Relaxed crystal structures

ZnSb2Te4 (R-3m), relaxed in r2SCAN+rVV10:
{"group": "R-3m", "cell": {"a": 4.236, "c": 40.542}, "sites": [["Zn", "3a", 0, 0, 0], ["Sb", "6c", 0, 0, 0.421], ["Te", "6c", 0, 0, 0.1295], ["Te", "6c", 0, 0, 0.2958]]}

Sb4Te5Se (P2/m), relaxed in r2SCAN+rVV10:
{"group": "P2/m", "cell": {"a": 7.329, "b": 4.242, "c": 10.555, "beta": 103.09}, "sites": [["Se", "1a", 0, 0, 0], ["Te", "1e", 0.5, 0.5, 0], ["Sb", "2m", 0.39, 0, 0.1891], ["Sb", "2n", 0.9008, 0.5, 0.1779], ["Te", "2m", 0.7831, 0, 0.3431], ["Te", "2n", 0.2827, 0.5, 0.358]]}
